Relaxed structures: SrTa2Nb2O6

In SrTa2Nb2O6, one Ta atom in 6 was replaced by Ti or Mo. All runs used one cell of 33 atoms, in which the atoms and the lattice relaxed.

SrTa2Nb2O6 (P4/mmm), relaxed in HSE06:
{"group": "P4/mmm", "cell": {"a": 4.148, "c": 8.071}, "sites": [["Nb", "2e", 0, 0.5, 0.5], ["O", "1b", 0, 0, 0.5], ["O", "1c", 0.5, 0.5, 0], ["O", "4i", 0, 0.5, 0.2344], ["Sr", "1a", 0, 0, 0], ["Ta", "2h", 0.5, 0.5, 0.2524]]}

Ti substituting for Ta in SrTa2Nb2O6 (P4/mmm), 1 in 6, relaxed in r2SCAN:
{"group": "Cmm2", "cell": {"a": 5.87, "b": 17.608, "c": 8.069}, "sites": [["Nb", "4c", 0.25, 0.25, 0.5009], ["Nb", "8f", 0.2494, 0.0835, 0.5013], ["O", "2a", 0, 0, 0.5016], ["O", "2b", 0, 0.5, 0.0001], ["O", "4c", 0.25, 0.25, 0.2337], ["O", "4c", 0.25, 0.25, 0.7678], ["O", "4e", 0, 0.165, 0.0004], ["O", "4e", 0, 0.3335, 0.5015], ["O", "8f", 0.2494, 0.4167, 0.2333], ["O", "8f", 0.2497, 0.4167, 0.7652], ["Sr", "2a", 0, 0, 0.9907], ["Sr", "4e", 0, 0.336, 0.9949], ["Ta", "2b", 0, 0.5, 0.2496], ["Ta", "4e", 0, 0.1656, 0.7496], ["Ta", "4e", 0, 0.1663, 0.2516], ["Ti", "2b", 0, 0.5, 0.7578]]}

Ti substituting for Ta in SrTa2Nb2O6 (P4/mmm), 1 in 6, relaxed in PBEsol (doubtful: it relaxed to a cell whose proportions differ from the given one's by over 8%):
{"group": "Cmm2", "cell": {"a": 5.845, "b": 17.533, "c": 8.029}, "sites": [["Nb", "4c", 0.25, 0.25, 0.5008], ["Nb", "8f", 0.2496, 0.0834, 0.5015], ["O", "2a", 0, 0, 0.5017], ["O", "2b", 0, 0.5, 0.9996], ["O", "4c", 0.25, 0.25, 0.2342], ["O", "4c", 0.25, 0.25, 0.7673], ["O", "4e", 0, 0.1647, 0.0003], ["O", "4e", 0, 0.3335, 0.5016], ["O", "8f", 0.2491, 0.4169, 0.765], ["O", "8f", 0.2494, "5/12", 0.2341], ["Sr", "2a", 0, 0, 0.9901], ["Sr", "4e", 0, 0.3366, 0.9945], ["Ta", "2b", 0, 0.5, 0.2494], ["Ta", "4e", 0, 0.1656, 0.7497], ["Ta", "4e", 0, 0.1663, 0.2512], ["Ti", "2b", 0, 0.5, 0.7577]]}

Ti substituting for Ta in SrTa2Nb2O6 (P4/mmm), 1 in 6, relaxed in HSE06:
{"group": "Cmm2", "cell": {"a": 5.851, "b": 17.551, "c": 8.053}, "sites": [["Nb", "4c", 0.25, 0.25, 0.5011], ["Nb", "8f", 0.2495, 0.0834, 0.5013], ["O", "2a", 0, 0, 0.5013], ["O", "2b", 0, 0.5, 0.9996], ["O", "4c", 0.25, 0.25, 0.2351], ["O", "4c", 0.25, 0.25, 0.7671], ["O", "4e", 0, 0.1648, 0.0006], ["O", "4e", 0, 0.3335, 0.5014], ["O", "8f", 0.2492, 0.4167, 0.2344], ["O", "8f", 0.2496, 0.4168, 0.7646], ["Sr", "2a", 0, 0, 0.9896], ["Sr", "4e", 0, 0.3363, 0.9942], ["Ta", "2b", 0, 0.5, 0.2503], ["Ta", "4e", 0, 0.1655, 0.7489], ["Ta", "4e", 0, 0.1662, 0.2525], ["Ti", "2b", 0, 0.5, 0.7565]]}

Mo substituting for Ta in SrTa2Nb2O6 (P4/mmm), 1 in 6, spin-polarized, relaxed in r2SCAN:
{"group": "Cmm2", "cell": {"a": 5.883, "b": 17.653, "c": 8.063}, "sites": [["Mo", "2b", 0, 0.5, 0.7453], ["Nb", "4c", 0.25, 0.25, 0.4989], ["Nb", "8f", 0.2496, 0.0834, 0.5029], ["O", "2a", 0, 0, 0.5034], ["O", "2b", 0, 0.5, 0.0012], ["O", "4c", 0.25, 0.25, 0.2327], ["O", "4c", 0.25, 0.25, 0.7665], ["O", "4e", 0, 0.1658, 0.0002], ["O", "4e", 0, 0.3334, 0.5015], ["O", "8f", 0.247, 0.085, 0.7662], ["O", "8f", 0.2495, 0.4167, 0.235], ["Sr", "2a", 0, 0, 0.9902], ["Sr", "4e", 0, 0.3372, 0.9948], ["Ta", "2b", 0, 0.5, 0.2509], ["Ta", "4e", 0, 0.1664, 0.7499], ["Ta", "4e", 0, 0.1666, 0.2516]]}

Mo substituting for Ta in SrTa2Nb2O6 (P4/mmm), 1 in 6, spin-polarized, relaxed in PBEsol (doubtful: it relaxed to a cell whose proportions differ from the given one's by over 8%):
{"group": "Cmm2", "cell": {"a": 5.854, "b": 17.564, "c": 8.024}, "sites": [["Mo", "2b", 0, 0.5, 0.7449], ["Nb", "4c", 0.25, 0.25, 0.4997], ["Nb", "8f", 0.2493, 0.4169, 0.503], ["O", "2a", 0, 0, 0.5024], ["O", "2b", 0, 0.5, 0.9999], ["O", "4c", 0.25, 0.25, 0.2337], ["O", "4c", 0.25, 0.25, 0.7668], ["O", "4e", 0, 0.1653, 0.0004], ["O", "4e", 0, 0.3334, 0.5014], ["O", "8f", 0.2485, 0.0841, 0.7658], ["O", "8f", 0.2495, 0.4166, 0.2357], ["Sr", "2a", 0, 0, 0.9889], ["Sr", "4e", 0, 0.3377, 0.9938], ["Ta", "2b", 0, 0.5, 0.2503], ["Ta", "4e", 0, 0.1661, 0.7503], ["Ta", "4e", 0, 0.1667, 0.2516]]}

Mo substituting for Ta in SrTa2Nb2O6 (P4/mmm), 1 in 6, spin-polarized, relaxed in HSE06:
{"group": "Cmm2", "cell": {"a": 5.864, "b": 17.597, "c": 8.057}, "sites": [["Mo", "2b", 0, 0.5, 0.7454], ["Nb", "4c", 0.25, 0.25, 0.4988], ["Nb", "8f", 0.2491, 0.0837, 0.503], ["O", "2a", 0, 0, 0.5037], ["O", "2b", 0, 0.5, 0.002], ["O", "4c", 0.25, 0.25, 0.2337], ["O", "4c", 0.25, 0.25, 0.7653], ["O", "4e", 0, 0.1652, 0.0001], ["O", "4e", 0, 0.3334, 0.5015], ["O", "8f", 0.2467, 0.0851, 0.765], ["O", "8f", 0.2492, 0.4167, 0.2364], ["Sr", "2a", 0, 0, 0.989], ["Sr", "4e", 0, 0.3382, 0.9942], ["Ta", "2b", 0, 0.5, 0.2523], ["Ta", "4e", 0, 0.1663, 0.7493], ["Ta", "4e", 0, 0.1666, 0.2522]]}
